Relaxed structures: R-3m Bi3Se4(0001) on C2/c YNbO4(010)

5 cells of Bi3Se4(0001) on 3 of YNbO4(010), with [10-10] along [102]; the film is strained by +2.3% and −3.3% in the plane and +1.0% along its normal. The learned potential PET-MAD placed the film on the substrate, for up to three pairs of terminations. DFT then relaxed up to 6 Å on each side of the interface, with the rest of the substrate held and the rest of the film rigid, and the same atoms of each slab alone.

The interface (15 Bi, 24 Nb, 96 O, 20 Se and 24 Y atoms), relaxed in r2SCAN+rVV10:
179
Lattice="5.4743 5.2699 0 -9.7445 5.2699 0 0 0 48" pbc="T T F"
O -4.921 4.184 7.37
O 0.152 4.184 7.37
O -6.953 6.367 7.369
O -1.88 6.367 7.369
O 3.193 6.367 7.369
O -4.519 9.454 7.37
Y -3.603 2.636 8.359
Y 1.469 2.636 8.359
Nb -5.94 5.272 8.424
Nb -0.867 5.273 8.424
Nb 4.206 5.273 8.424
Y -3.202 7.906 8.359
O -7.162 4.005 9.245
O -2.089 4.005 9.245
O 2.984 4.005 9.245
O -0.041 1.264 9.251
O -4.713 6.534 9.251
O 0.36 6.534 9.251
O -4.572 3.956 10.057
O 0.501 3.956 10.057
O -7.303 6.584 10.057
O -2.23 6.584 10.057
O 2.843 6.584 10.057
O -4.171 9.226 10.057
Nb -8.476 5.271 10.832
Nb -3.404 5.271 10.832
Nb 1.669 5.271 10.832
Y -1.066 2.635 11.081
Y -5.737 7.906 11.081
Y -0.665 7.906 11.081
O 0.061 0.844 11.957
O -7.269 4.426 11.954
O -2.196 4.426 11.954
O 2.877 4.426 11.954
O -4.61 6.114 11.957
O 0.463 6.114 11.957
O -2.41 1.791 12.84
O -4.798 3.478 12.84
O 0.274 3.479 12.84
O -7.081 7.061 12.84
O -2.008 7.061 12.84
O -4.397 8.749 12.84
Y -5.94 5.27 13.739
Y -0.867 5.27 13.739
Y 4.206 5.27 13.739
Nb -3.604 2.635 13.98
Nb 1.469 2.635 13.98
Nb -3.203 7.905 13.98
O 0.308 1.34 14.8
O -2.443 3.93 14.8
O 2.63 3.93 14.8
O -4.363 6.609 14.8
O 0.71 6.609 14.8
O -2.042 9.2 14.8
O -2.228 1.339 15.494
O -4.98 3.93 15.494
O 0.093 3.93 15.494
O -6.9 6.609 15.494
O -1.827 6.609 15.494
O -4.578 9.2 15.494
Nb -1.068 2.635 16.314
Nb -5.739 7.905 16.314
Nb -0.666 7.905 16.314
Y -8.476 5.27 16.556
Y -3.403 5.27 16.556
Y 1.67 5.27 16.556
O 0.127 1.791 17.454
O -2.262 3.478 17.454
O 2.811 3.479 17.454
O -4.545 7.061 17.454
O 0.528 7.061 17.454
O -1.861 8.749 17.454
O -4.745 4.426 18.304
O 0.327 4.426 18.304
O -7.134 6.114 18.304
O -2.061 6.114 18.304
O 3.012 6.114 18.304
O -4.344 9.696 18.304
Y -3.604 2.635 19.202
Y 1.469 2.635 19.202
Y -3.203 7.905 19.202
Nb -5.94 5.27 19.443
Nb -0.867 5.27 19.443
Nb 4.206 5.27 19.443
O -0.108 1.296 20.263
O -7.101 3.974 20.263
O -2.028 3.975 20.263
O 3.045 3.975 20.263
O -4.779 6.565 20.263
O 0.294 6.565 20.263
O -4.564 3.974 20.958
O 0.509 3.975 20.958
O -7.316 6.565 20.958
O -2.243 6.565 20.958
O 2.83 6.565 20.958
O -4.163 9.244 20.958
Nb -8.476 5.27 21.778
Nb -3.403 5.27 21.778
Nb 1.67 5.27 21.778
Y -1.068 2.635 22.019
Y -5.739 7.905 22.019
Y -0.666 7.905 22.019
O 0.074 0.844 22.917
O -7.282 4.426 22.917
O -2.209 4.426 22.917
O 2.864 4.426 22.917
O -4.598 6.114 22.917
O 0.475 6.114 22.917
O -2.403 1.783 23.794
O -4.8 3.484 23.779
O 0.271 3.488 23.779
O -7.08 7.055 23.77
O -2.003 7.055 23.797
O -4.404 8.756 23.803
Y -5.939 5.272 24.666
Y -0.865 5.266 24.675
Y 4.205 5.273 24.681
Nb -3.61 2.635 24.917
Nb 1.473 2.636 24.907
Nb -3.2 7.904 24.929
O 0.28 1.341 25.689
O -2.418 3.935 25.691
O 2.658 3.935 25.693
O -4.386 6.599 25.695
O 0.685 6.601 25.697
O -2.016 9.212 25.698
O -6.981 6.629 26.442
O -2.3 1.345 26.506
O -4.892 3.903 26.464
O 0.168 3.925 26.469
O -1.917 6.641 26.51
O -4.494 9.18 26.529
Nb -1.057 2.637 27.275
Nb -5.753 7.893 27.279
Nb -0.662 7.915 27.284
Y -8.452 5.295 27.423
Y -3.414 5.256 27.424
Y 1.66 5.261 27.434
O -4.791 6.774 28.349
O -0.005 1.612 28.352
O -2.076 3.701 28.35
O 2.946 3.656 28.355
O 0.343 6.838 28.36
O -1.622 9.034 28.356
Se -4.338 3.589 30.648
Se -0.104 4.535 30.636
Se 3.834 5.602 30.679
Se -7.228 6.533 30.661
Se -2.991 7.568 30.707
Bi -1.974 2.814 31.995
Bi -8.947 4.875 32.047
Bi -0.621 7.012 32.018
Bi 2.151 3.827 32.058
Bi -4.823 5.934 32.077
Se 0.37 2.04 34.01
Se -6.584 4.144 34.014
Se -2.389 5.256 34.009
Se 1.767 6.294 34.013
Se -5.225 8.385 34.076
Bi -4.182 3.493 35.645
Bi -0.043 4.547 35.645
Bi 4.096 5.601 35.645
Bi -6.984 6.655 35.645
Bi -2.846 7.709 35.645
Se -1.807 2.784 37.291
Se 2.332 3.838 37.291
Se -8.748 4.891 37.291
Se -4.61 5.946 37.291
Se -0.471 7 37.291
Bi 0.588 2.078 39.287
Bi -6.354 4.186 39.287
Bi -2.215 5.24 39.287
Bi 1.924 6.294 39.287
Bi -5.018 8.402 39.287
Se -4.013 3.479 40.695
Se 0.126 4.533 40.695
Se 4.265 5.587 40.695
Se -6.816 6.641 40.695
Se -2.677 7.695 40.695

The strained slab of R-3m Bi3Se4(0001) alone (15 Bi and 20 Se atoms), relaxed in r2SCAN+rVV10:
35
Lattice="5.4743 5.2699 0 -9.7445 5.2699 0 0 0 24" pbc="T T F"
Se -4.358 3.461 7.005
Se -0.22 4.515 7.004
Se 3.92 5.568 7.005
Se -7.161 6.623 7.005
Se -3.023 7.677 7.004
Bi -2.014 2.764 8.388
Bi 2.124 3.818 8.388
Bi -8.956 4.872 8.388
Bi -4.817 5.926 8.388
Bi -0.679 6.979 8.388
Se 0.383 2.057 10.38
Se -6.559 4.165 10.38
Se -2.42 5.219 10.38
Se 1.718 6.273 10.38
Se -5.223 8.381 10.38
Bi -4.199 3.47 12
Bi -0.06 4.524 12
Bi 4.078 5.578 12
Bi -7.002 6.632 12
Bi -2.864 7.686 12
Se -1.824 2.761 13.646
Se 2.314 3.815 13.646
Se -8.766 4.869 13.646
Se -4.627 5.923 13.646
Se -0.489 6.977 13.646
Bi 0.57 2.055 15.642
Bi -6.371 4.163 15.642
Bi -2.232 5.217 15.642
Bi 1.906 6.271 15.642
Bi -5.035 8.379 15.642
Se -4.03 3.456 17.05
Se 0.108 4.51 17.05
Se 4.247 5.564 17.05
Se -6.833 6.618 17.05
Se -2.695 7.672 17.05
